Relaxed structures: Cmce P(010) on I-42d CuGaSe2(110)

6 cells of P(010) on 2 of CuGaSe2(110), with [20-1] along [1-10]; the film is strained by +1.1% and −2.3% in the plane and +0.8% along its normal. The learned potential PET-MAD placed the film on the substrate, for up to three pairs of terminations. DFT then relaxed up to 6 Å on each side of the interface, with the rest of the substrate held and the rest of the film rigid, and the same atoms of each slab alone.

The interface (Cu24Ga24P120Se48), relaxed in r2SCAN+rVV10:
216
Lattice="4.6083 6.4309 0 -8.9742 6.4309 0 0 0 64" pbc="T T F"
Se -3.401 2.473 7.462
Se -5.584 8.904 7.462
Se -7.938 5.701 7.804
Se -1.146 5.7 7.804
Cu -1.494 3.41 8.408
Ga -5.898 6.819 8.382
Ga 0.893 6.819 8.382
Cu -3.676 9.841 8.408
Cu -6.474 9.459 9.604
Cu 0.317 9.459 9.604
Se 0.098 2.423 9.817
Se -4.485 5.522 9.812
Se 2.306 5.522 9.812
Ga -2.25 6.434 9.801
Ga 4.541 6.435 9.801
Se -2.085 8.853 9.817
Se -5.537 8.832 11.748
Se 1.254 8.832 11.748
Ga -1.067 3.226 11.772
Se -7.863 5.647 11.792
Se -1.071 5.647 11.792
Cu -5.586 6.423 11.757
Cu 1.205 6.423 11.757
Ga -3.25 9.657 11.772
Se -4.448 5.639 13.735
Se 2.343 5.639 13.735
Cu 0 0 13.751
Se 0.021 2.399 13.766
Ga -4.487 3.215 13.751
Ga 2.304 3.215 13.751
Cu -2.183 6.431 13.751
Se -2.161 8.83 13.766
Se -3.356 2.424 15.744
Cu -1.091 3.215 15.729
Se -1.07 5.615 15.713
Ga -5.579 6.431 15.729
Ga 1.213 6.431 15.729
Se -5.539 8.855 15.744
Cu -3.274 9.646 15.729
Se -3.253 12.045 15.713
Ga 0 0 17.706
Se 0.039 2.424 17.691
Cu -4.487 3.215 17.706
Cu 2.304 3.215 17.706
Se -4.466 5.615 17.722
Se 2.326 5.615 17.722
Ga -2.183 6.431 17.706
Se -2.144 8.855 17.691
Ga -1.091 3.215 19.684
Se -7.843 5.639 19.7
Se -1.052 5.639 19.7
Cu -5.579 6.431 19.684
Cu 1.213 6.431 19.684
Se -5.557 8.83 19.669
Se 1.234 8.83 19.669
Ga -3.274 9.646 19.684
Se -4.448 5.639 21.647
Se 2.343 5.639 21.647
Cu 0 0 21.662
Se 0.021 2.399 21.677
Ga -4.487 3.215 21.662
Ga 2.304 3.215 21.662
Cu -2.183 6.431 21.662
Se -2.161 8.83 21.677
Cu -1.091 3.215 23.64
Se -1.07 5.615 23.625
Ga -5.579 6.431 23.64
Ga 1.213 6.431 23.64
Cu -3.274 9.646 23.64
Se -3.253 12.045 23.625
Se -3.356 2.424 23.655
Se -5.539 8.855 23.655
Se 0.024 2.435 25.597
Cu 2.295 3.206 25.63
Se -4.445 5.604 25.633
Se 2.345 5.612 25.639
Ga -8.957 6.444 25.613
Ga -2.165 6.443 25.614
Se -2.159 8.865 25.6
Cu 0.116 9.626 25.639
Ga -1.14 3.211 27.599
Se -7.8 5.637 27.584
Se -0.994 5.637 27.579
Se -5.566 8.732 27.562
Se 1.225 8.723 27.576
Ga -3.319 9.639 27.605
Cu -5.449 6.27 27.724
Cu 1.369 6.249 27.762
Ga -4.768 3.577 29.039
Ga 2.018 3.568 29.03
Cu -2.508 6.643 29.059
Cu 4.228 6.604 29.054
Se -0.033 2.461 29.6
Se -2.217 8.922 29.624
Se -4.489 5.726 29.821
Se 2.273 5.693 29.881
P -0.428 2.083 33.021
P -2.439 2.946 32.98
P 0.583 4.031 33.005
P 3.64 5.117 33.037
P -6.916 6.151 32.987
P -1.876 6.379 32.964
P -3.896 7.221 33.002
P 1.156 7.438 32.995
P -0.846 8.315 33
P -6.372 9.619 32.962
P -3.342 10.654 33
P -4.911 5.274 33.061
P -0.193 1.349 35.137
P -2.664 3.692 35.103
P 0.363 4.767 35.125
P -1.647 5.631 35.084
P 1.387 6.705 35.121
P -7.158 6.91 35.097
P -4.125 7.975 35.111
P -6.132 8.844 35.069
P -1.09 9.037 35.13
P -3.096 9.91 35.114
P -4.678 4.551 35.174
P 3.395 5.835 35.16
P -1.887 1.389 38.369
P 1.145 2.461 38.369
P -0.86 3.323 38.359
P 2.172 4.395 38.359
P -6.374 4.604 38.369
P -3.342 5.676 38.369
P -5.347 6.538 38.359
P -0.31 6.748 38.369
P -2.315 7.61 38.359
P 0.717 8.682 38.359
P -4.797 9.963 38.369
P -3.771 11.897 38.359
P -4.128 2.998 40.473
P -1.096 4.069 40.473
P -3.099 4.93 40.483
P 1.935 5.141 40.473
P -0.067 6.002 40.483
P -8.615 6.213 40.473
P 2.965 7.073 40.483
P -5.583 7.285 40.473
P -7.586 8.145 40.483
P -2.552 8.357 40.473
P -4.554 9.217 40.483
P -1.522 10.289 40.483
P -0.371 1.925 43.739
P -2.376 2.787 43.729
P 0.656 3.859 43.729
P -4.858 5.14 43.739
P -6.863 6.002 43.729
P -1.826 6.212 43.739
P -3.831 7.074 43.729
P 1.206 7.284 43.739
P -0.799 8.146 43.729
P -6.313 9.428 43.739
P -3.282 10.499 43.739
P -5.286 11.361 43.729
P -2.612 3.534 45.842
P 0.42 4.605 45.842
P 3.451 5.677 45.842
P -7.099 6.749 45.842
P -4.067 7.821 45.842
P -1.036 8.893 45.842
P -0.128 1.178 45.852
P -4.615 4.394 45.852
P -1.583 5.466 45.852
P 1.449 6.537 45.852
P -6.07 8.681 45.852
P -3.038 9.753 45.852
P -1.887 1.389 49.108
P 1.145 2.461 49.108
P -0.86 3.323 49.099
P 2.172 4.395 49.099
P -6.374 4.604 49.108
P -3.342 5.676 49.108
P -5.347 6.538 49.099
P -0.31 6.748 49.108
P -2.315 7.61 49.099
P 0.717 8.682 49.099
P -4.797 9.963 49.108
P -3.771 11.897 49.099
P -4.128 2.998 51.212
P -1.096 4.069 51.212
P -3.099 4.93 51.222
P 1.935 5.141 51.212
P -0.067 6.002 51.222
P -8.615 6.213 51.212
P 2.965 7.073 51.222
P -5.583 7.285 51.212
P -7.586 8.145 51.222
P -2.552 8.357 51.212
P -4.554 9.217 51.222
P -1.522 10.289 51.222
P -0.351 1.896 54.47
P -2.355 2.754 54.459
P 0.676 3.826 54.459
P -4.838 5.112 54.47
P -6.842 5.97 54.459
P -1.806 6.183 54.47
P -3.811 7.041 54.459
P 1.226 7.255 54.47
P -0.779 8.113 54.459
P -6.293 9.399 54.47
P -3.261 10.471 54.47
P -5.266 11.329 54.459
P -0.108 1.14 56.562
P -2.596 3.506 56.553
P -4.595 4.355 56.562
P 0.436 4.577 56.553
P -1.564 5.427 56.562
P 3.468 5.649 56.553
P 1.468 6.499 56.562
P -7.083 6.721 56.553
P -4.051 7.793 56.553
P -6.051 8.643 56.562
P -1.019 8.864 56.553
P -3.019 9.714 56.562

The strained slab of Cmce P(010) alone (P120), relaxed in r2SCAN+rVV10:
120
Lattice="4.6083 6.4309 0 -8.9742 6.4309 0 0 0 38.4" pbc="T T F"
P -0.435 2.102 7.419
P -2.442 2.964 7.424
P 0.591 4.034 7.425
P 3.622 5.106 7.425
P -4.922 5.317 7.419
P -6.929 6.179 7.424
P -1.888 6.387 7.418
P -3.895 7.249 7.426
P 1.143 7.461 7.42
P -0.865 8.321 7.425
P -6.375 9.603 7.418
P -3.343 10.677 7.42
P -0.198 1.356 9.532
P -2.675 3.705 9.54
P -4.685 4.571 9.532
P 0.356 4.776 9.54
P -1.653 5.644 9.533
P 3.388 5.848 9.541
P 1.379 6.715 9.532
P -7.162 6.921 9.54
P -4.129 7.992 9.54
P -6.138 8.859 9.532
P -1.099 9.062 9.541
P -3.107 9.931 9.533
P -1.892 1.421 12.777
P 1.139 2.493 12.777
P -0.866 3.355 12.767
P 2.166 4.426 12.767
P -6.38 4.636 12.777
P -3.348 5.708 12.777
P -5.353 6.57 12.767
P -0.316 6.78 12.777
P -2.321 7.642 12.767
P 0.711 8.713 12.767
P -4.803 9.995 12.777
P -3.776 11.929 12.767
P -4.134 3.029 14.88
P -1.102 4.101 14.88
P -3.104 4.961 14.89
P 1.93 5.173 14.88
P -0.073 6.033 14.89
P -8.621 6.245 14.88
P 2.959 7.105 14.89
P -5.589 7.317 14.88
P -7.591 8.177 14.89
P -2.557 8.388 14.88
P -4.559 9.249 14.89
P -1.528 10.321 14.89
P -0.377 1.957 18.146
P -2.381 2.819 18.136
P 0.65 3.89 18.136
P -4.864 5.172 18.146
P -6.869 6.034 18.136
P -1.832 6.244 18.146
P -3.837 7.106 18.136
P 1.2 7.316 18.146
P -0.805 8.178 18.136
P -6.319 9.459 18.146
P -3.287 10.531 18.146
P -5.292 11.393 18.136
P -2.618 3.565 20.25
P 0.414 4.637 20.25
P 3.446 5.709 20.25
P -7.105 6.781 20.25
P -4.073 7.852 20.25
P -1.041 8.924 20.25
P -0.133 1.21 20.259
P -4.62 4.426 20.259
P -1.588 5.497 20.259
P 1.443 6.569 20.259
P -6.075 8.713 20.259
P -3.044 9.784 20.259
P -1.892 1.421 23.516
P 1.139 2.493 23.516
P -0.866 3.355 23.506
P 2.166 4.426 23.506
P -6.38 4.636 23.516
P -3.348 5.708 23.516
P -5.353 6.57 23.506
P -0.316 6.78 23.516
P -2.321 7.642 23.506
P 0.711 8.713 23.506
P -4.803 9.995 23.516
P -3.776 11.929 23.506
P -4.134 3.029 25.619
P -1.102 4.101 25.619
P -3.104 4.961 25.629
P 1.93 5.173 25.619
P -0.073 6.033 25.629
P -8.621 6.245 25.619
P 2.959 7.105 25.629
P -5.589 7.317 25.619
P -7.591 8.177 25.629
P -2.557 8.388 25.619
P -4.559 9.249 25.629
P -1.528 10.321 25.629
P -0.356 1.928 28.877
P -2.361 2.786 28.867
P 0.671 3.858 28.867
P -4.844 5.143 28.877
P -6.848 6.001 28.867
P -1.812 6.215 28.877
P -3.816 7.073 28.867
P 1.22 7.287 28.877
P -0.784 8.145 28.867
P -6.299 9.431 28.877
P -3.267 10.502 28.877
P -5.271 11.36 28.867
P -0.114 1.172 30.969
P -2.601 3.537 30.96
P -4.601 4.387 30.969
P 0.43 4.609 30.96
P -1.569 5.459 30.969
P 3.462 5.681 30.96
P 1.463 6.531 30.969
P -7.088 6.753 30.96
P -4.057 7.824 30.96
P -6.056 8.674 30.969
P -1.025 8.896 30.96
P -3.025 9.746 30.969
